Relaxed surfaces of Al5Ga2P5S3 (Pmc21)

Miller indices refer to the conventional cell with roughly a = 15.2 Å, b = 6.6 Å, c = 6.3 Å. A slab's termination, or an adsorbate's site, needn't be the most stable one. Unless it was free, the lattice is the bulk crystal's, which may come from another functional.

A (100) slab (10 Al, 4 Ga, 10 P and 6 S atoms), relaxed in r2SCAN with the first 14 atoms held:
30
Lattice="6.2788 0 0 0 6.6499 0 0 0 27.3765" pbc="T T F"
S 3.967 1.08 10.751
S 0.828 5.57 10.751
P 0.819 2.212 12.558
Ga 3.182 2.217 12.627
Ga 0.043 4.433 12.627
P 3.958 4.438 12.558
Al 0.064 1.126 14.526
P 3.977 1.107 14.545
P 0.838 5.543 14.545
Al 3.203 5.524 14.526
P 0.837 2.211 16.482
Al 3.199 2.212 16.482
Al 0.06 4.438 16.482
P 3.976 4.439 16.482
S 3.615 1.207 6.439
S 0.476 5.443 6.439
Al 5.211 0.035 7.375
Al 2.072 6.615 7.375
S 0.496 1.481 8.523
S 3.635 5.169 8.523
Al 0.002 1.037 10.613
Al 3.142 5.612 10.613
P 3.98 1.099 18.432
P 0.84 5.55 18.432
Al 0.077 1.144 18.486
Al 3.217 5.506 18.486
Ga 2.941 2.55 19.934
Ga 6.081 4.1 19.934
P 0.777 2.116 20.518
P 3.916 4.534 20.518

A (010) slab (20 Al, 8 Ga, 20 P and 12 S atoms), relaxed in r2SCAN:
60
Lattice="6.2788 0 0 0 15.2437 0 0 0 25.0243" pbc="T T F"
P 3.899 7.622 6.731
P 3.902 3.719 6.789
P 3.902 11.525 6.789
S 3.841 0 7.112
Al 6.023 7.622 7.435
Ga 6.013 3.791 7.507
Ga 6.013 11.453 7.507
Al 3.318 5.687 7.948
Al 3.318 9.556 7.948
S 0.845 1.907 8.141
Al 3.218 1.87 8.09
P 0.908 5.705 8.074
P 0.908 9.539 8.074
S 0.845 13.337 8.141
Al 3.218 13.374 8.09
P 4.014 5.693 10.248
P 4.014 9.551 10.248
Al 0.026 1.764 10.301
S 3.997 1.876 10.276
Al 0.103 5.671 10.346
Al 0.103 9.573 10.346
S 3.997 13.368 10.276
Al 0.026 13.48 10.301
S 0.829 0 11.304
P 0.869 3.702 11.413
Ga 3.241 3.781 11.381
P 0.893 7.622 11.416
Al 3.261 7.622 11.373
P 0.869 11.542 11.413
Ga 3.241 11.462 11.381
P 4.008 3.702 13.612
Ga 0.102 3.781 13.643
P 4.033 7.622 13.609
Ga 0.102 11.462 13.643
P 4.008 11.542 13.612
S 3.968 0 13.721
Al 0.122 7.622 13.651
Al 3.165 1.764 14.724
S 0.858 1.876 14.748
Al 3.242 5.671 14.678
Al 3.242 9.573 14.678
S 0.858 13.368 14.748
Al 3.165 13.48 14.724
P 0.875 5.693 14.776
P 0.875 9.551 14.776
Al 0.079 1.87 16.935
S 3.984 1.907 16.884
S 3.984 13.337 16.884
Al 0.079 13.374 16.935
P 4.047 5.705 16.95
P 4.047 9.539 16.95
Al 0.179 5.687 17.076
Al 0.179 9.556 17.076
Ga 2.874 3.791 17.517
Ga 2.874 11.453 17.517
Al 2.884 7.622 17.589
S 0.702 0 17.912
P 0.762 3.719 18.235
P 0.762 11.525 18.235
P 0.759 7.622 18.293

A (210) slab (30 Al, 12 Ga, 30 P and 18 S atoms), relaxed in r2SCAN with the first 34 atoms held:
90
Lattice="6.2788 0 0 0 20.23 0 0 0 28.2307" pbc="T T F"
Al 0.064 5.009 11.239
P 3.977 5.011 11.212
P 0.838 10.848 12.007
Al 3.203 10.849 11.981
Al 3.139 0.643 12.147
S 0.828 0.715 12.059
Al 0.06 8.661 12.449
P 3.976 8.661 12.449
S 3.923 18.874 12.561
P 0.819 14.526 13.203
Ga 3.182 4.296 13.31
Ga 3.182 14.478 13.251
P 0.819 4.241 13.351
Al 0 2.037 13.745
S 3.967 2.135 13.686
Al 0.064 12.329 13.678
P 3.977 12.303 13.675
S 0.828 18.095 14.545
Al 3.139 18.193 14.486
P 0.838 7.927 14.555
Al 3.203 7.901 14.553
Ga 0.043 15.934 14.921
P 3.958 15.989 14.879
P 3.958 5.704 15.028
Ga 0.043 5.752 14.979
S 0.783 1.356 15.67
P 0.837 11.569 15.782
Al 3.199 11.569 15.782
Al 0 19.587 16.084
Al 0.064 9.381 16.25
P 3.977 9.382 16.223
S 3.967 19.515 16.172
P 0.838 15.219 17.018
Al 3.203 15.221 16.992
S 0.789 16.965 6.589
P 0.758 6.509 6.788
P 3.914 4.1 7.303
Al 2.903 6.144 7.465
S 3.659 14.719 7.659
Al 6.074 4.688 7.786
P 0.735 10.137 7.994
Al 2.331 16.439 8.035
P 0.692 0.047 8.131
Al 6.209 18.046 8.289
S 3.918 18.149 8.303
Al 0.127 7.933 8.561
P 3.994 7.876 8.627
Ga 2.873 9.902 8.638
Ga 2.831 20.038 8.757
P 0.818 3.547 9.549
Al 3.198 3.552 9.475
S 0.815 13.553 9.529
Al 3.128 13.723 9.5
Ga 0.07 11.369 9.846
Ga 0.031 1.329 9.917
P 3.977 11.541 9.852
P 3.941 1.371 10.043
S 1.011 16.94 10.06
P 0.822 7.204 10.75
Al 3.189 7.186 10.786
Al 0.043 15.103 10.989
S 4.012 15.097 11.157
S 0.873 5.133 17.074
Al 3.182 5.127 17.242
Al 0.05 13.044 17.444
P 3.962 13.026 17.481
S 4.151 3.29 18.171
P 0.802 18.859 18.188
Ga 3.17 18.901 18.313
P 0.838 8.689 18.378
Ga 3.209 8.861 18.384
Al 6.267 6.507 18.731
S 3.955 6.677 18.702
P 3.958 16.683 18.681
Al 0.059 16.678 18.756
Ga 5.97 0.192 19.474
Ga 6.012 10.328 19.593
P 0.855 12.354 19.604
Al 3.266 12.297 19.67
S 0.779 2.081 19.927
Al 3.069 2.184 19.941
P 3.831 20.183 20.1
Al 5.471 3.791 20.195
P 3.874 10.093 20.237
Al 2.935 15.543 20.445
S 0.519 5.511 20.572
Al 6.042 14.086 20.766
P 0.774 16.13 20.927
P 3.897 13.721 21.443
S 3.929 3.265 21.642

A (110) slab (20 Al, 8 Ga, 20 P and 12 S atoms), relaxed in r2SCAN with the first 22 atoms held:
60
Lattice="6.2788 0 0 0 16.6311 0 0 0 25.6512" pbc="T T F"
Al 0.06 6.102 10.798
P 3.976 6.102 10.799
P 0.838 8.32 11.036
Al 3.203 8.329 11.011
S 3.967 12.671 11.524
Al 0 12.766 11.461
S 0.783 14.797 11.669
Ga 0.043 2.566 12.335
P 3.958 2.505 12.367
Al 3.203 4.743 12.576
P 0.838 4.767 12.586
Al 0.064 9.229 13.075
P 3.977 9.205 13.065
Ga 3.182 11.406 13.316
P 0.819 11.467 13.284
S 3.923 15.806 13.982
S 0.828 1.301 14.127
Al 3.139 1.206 14.19
Al 0.064 5.643 14.64
P 3.977 5.652 14.615
P 0.837 7.87 14.852
Al 3.199 7.87 14.853
P 3.92 6.438 6.786
P 0.796 8.88 7.08
Al 6.075 6.834 7.43
Ga 2.959 8.345 7.587
S 3.839 13.227 7.984
S 0.836 15.589 7.959
P 3.888 2.927 8.295
P 0.876 5.199 8.723
Al 3.292 5.164 8.687
Al 2.763 14.965 8.701
Al 6.038 3.163 8.95
Ga 0.077 9.592 9.197
P 3.976 9.673 9.217
S 0.815 11.787 9.544
Al 3.124 11.854 9.543
Al 0.015 16.021 9.979
S 3.987 16.235 10.069
Ga 3.202 1.814 10.223
P 0.825 1.629 10.34
P 3.965 12.343 15.311
Ga 0.062 12.158 15.429
S 0.848 14.368 15.582
Al 3.155 14.582 15.672
Al 6.263 2.118 16.108
S 3.955 2.185 16.107
P 0.837 4.299 16.434
Ga 3.217 4.381 16.454
Al 2.898 10.809 16.701
P 4.015 8.773 16.928
Al 0.153 8.808 16.964
Al 5.902 15.639 16.95
P 0.749 11.045 17.356
S 0.7 0.745 17.667
S 3.976 15.014 17.692
Ga 6.099 5.628 18.065
Al 2.936 7.138 18.221
P 3.936 5.093 18.571
P 0.781 7.535 18.865
